Relaxed surfaces of CZr2Mg6 (P-3m1)

Miller indices refer to the conventional cell with roughly a = 3.3 Å, c = 20.3 Å. A slab's termination, or an adsorbate's site, needn't be the most stable one. Unless it was free, the lattice is the bulk crystal's, which may come from another functional.

A (0001) slab with H added as an adsorbate (C4HMg24Zr8), relaxed in r2SCAN with the first 20 atoms held:
37
Lattice="6.5901 0 0 -3.2951 5.7072 0 0 0 32.9251" pbc="T T F"
Mg 0 1.902 6.195
Mg 3.295 1.902 6.195
Mg -1.648 4.756 6.195
Mg 1.648 4.756 6.195
Mg 1.648 0.951 8.732
Mg 4.943 0.951 8.732
Mg 0 3.805 8.732
Mg 3.295 3.805 8.732
Mg 0 1.902 11.288
Mg 3.295 1.902 11.288
Mg -1.648 4.756 11.288
Mg 1.648 4.756 11.288
Zr 1.648 0.951 13.953
Zr 4.943 0.951 13.953
Zr 0 3.805 13.953
Zr 3.295 3.805 13.953
C 0 0 15.213
C 3.295 0 15.213
C -1.648 2.854 15.213
C 1.648 2.854 15.213
Zr 0 1.902 16.463
Zr 3.295 1.902 16.47
Zr -1.647 4.756 16.47
Zr 1.647 4.756 16.47
Mg 1.65 0.95 19.121
Mg 4.94 0.95 19.121
Mg 0 3.808 19.121
Mg 3.295 3.805 19.151
Mg 0 1.902 21.623
Mg 3.295 1.901 21.702
Mg -1.647 4.757 21.702
Mg 1.647 4.757 21.702
Mg 1.66 0.944 24.245
Mg 4.93 0.944 24.245
Mg 0 3.82 24.245
Mg 3.295 3.805 24.212
H 0 1.902 24.884

A (0001) slab with H added as an adsorbate (C4HMg24Zr8), relaxed in r2SCAN with the first 20 atoms held:
37
Lattice="6.5901 0 0 -3.2951 5.7072 0 0 0 32.9251" pbc="T T F"
Mg 0 1.902 6.195
Mg 3.295 1.902 6.195
Mg -1.648 4.756 6.195
Mg 1.648 4.756 6.195
Mg 1.648 0.951 8.732
Mg 4.943 0.951 8.732
Mg 0 3.805 8.732
Mg 3.295 3.805 8.732
Mg 0 1.902 11.288
Mg 3.295 1.902 11.288
Mg -1.648 4.756 11.288
Mg 1.648 4.756 11.288
Zr 1.648 0.951 13.953
Zr 4.943 0.951 13.953
Zr 0 3.805 13.953
Zr 3.295 3.805 13.953
C 0 0 15.213
C 3.295 0 15.213
C -1.648 2.854 15.213
C 1.648 2.854 15.213
Zr -0.004 1.9 16.466
Zr 3.299 1.9 16.466
Zr -1.648 4.756 16.468
Zr 1.648 4.76 16.466
Mg 1.648 0.96 19.111
Mg 4.943 0.951 19.143
Mg 0.007 3.801 19.111
Mg 3.288 3.801 19.111
Mg 0.021 1.914 21.659
Mg 3.274 1.914 21.659
Mg 1.648 4.732 21.659
Mg -1.648 4.756 21.69
Mg 4.943 0.951 24.104
Mg 1.648 1.004 24.244
Mg 0.045 3.779 24.244
Mg 3.25 3.779 24.244
H 1.648 2.854 25.067

A (0001) slab with N added as an adsorbate (C4Mg24NZr8), relaxed in r2SCAN with the first 20 atoms held:
37
Lattice="6.5901 0 0 -3.2951 5.7072 0 0 0 32.9251" pbc="T T F"
Mg 0 1.902 6.195
Mg 3.295 1.902 6.195
Mg -1.648 4.756 6.195
Mg 1.648 4.756 6.195
Mg 1.648 0.951 8.732
Mg 4.943 0.951 8.732
Mg 0 3.805 8.732
Mg 3.295 3.805 8.732
Mg 0 1.902 11.288
Mg 3.295 1.902 11.288
Mg -1.648 4.756 11.288
Mg 1.648 4.756 11.288
Zr 1.648 0.951 13.953
Zr 4.943 0.951 13.953
Zr 0 3.805 13.953
Zr 3.295 3.805 13.953
C 0 0 15.213
C 3.295 0 15.213
C -1.648 2.854 15.213
C 1.648 2.854 15.213
Zr 0 1.902 16.476
Zr 3.295 1.902 16.476
Zr -1.648 4.756 16.457
Zr 1.648 4.756 16.476
Mg 1.648 0.932 19.126
Mg 4.943 0.951 19.105
Mg -0.017 3.814 19.126
Mg 3.312 3.814 19.126
Mg 0.013 1.91 21.573
Mg 3.282 1.91 21.573
Mg 1.648 4.741 21.573
Mg -1.648 4.756 21.849
N -1.648 4.756 23.899
Mg 4.943 0.951 24.044
Mg 1.648 1.004 24.211
Mg 0.046 3.778 24.211
Mg 3.249 3.778 24.211

A (0001) slab with N added as an adsorbate (C4Mg24NZr8), relaxed in r2SCAN with the first 20 atoms held:
37
Lattice="6.5901 0 0 -3.2951 5.7072 0 0 0 32.9251" pbc="T T F"
Mg 0 1.902 6.195
Mg 3.295 1.902 6.195
Mg -1.648 4.756 6.195
Mg 1.648 4.756 6.195
Mg 1.648 0.951 8.732
Mg 4.943 0.951 8.732
Mg 0 3.805 8.732
Mg 3.295 3.805 8.732
Mg 0 1.902 11.288
Mg 3.295 1.902 11.288
Mg -1.648 4.756 11.288
Mg 1.648 4.756 11.288
Zr 1.648 0.951 13.953
Zr 4.943 0.951 13.953
Zr 0 3.805 13.953
Zr 3.295 3.805 13.953
C 0 0 15.213
C 3.295 0 15.213
C -1.648 2.854 15.213
C 1.648 2.854 15.213
Zr 0 1.905 16.467
Zr 3.295 1.902 16.47
Zr -1.645 4.755 16.467
Zr 1.645 4.755 16.467
Mg 1.65 0.953 19.103
Mg 4.94 0.953 19.103
Mg 3.295 3.802 19.103
Mg 0 3.805 19.175
Mg 3.295 1.902 21.567
Mg 0 1.796 21.732
Mg -1.74 4.809 21.732
Mg 1.74 4.809 21.732
N 0 0 23.018
Mg 1.587 0.916 24.151
Mg 5.003 0.916 24.151
Mg 3.295 3.875 24.151
Mg 0 3.805 24.404
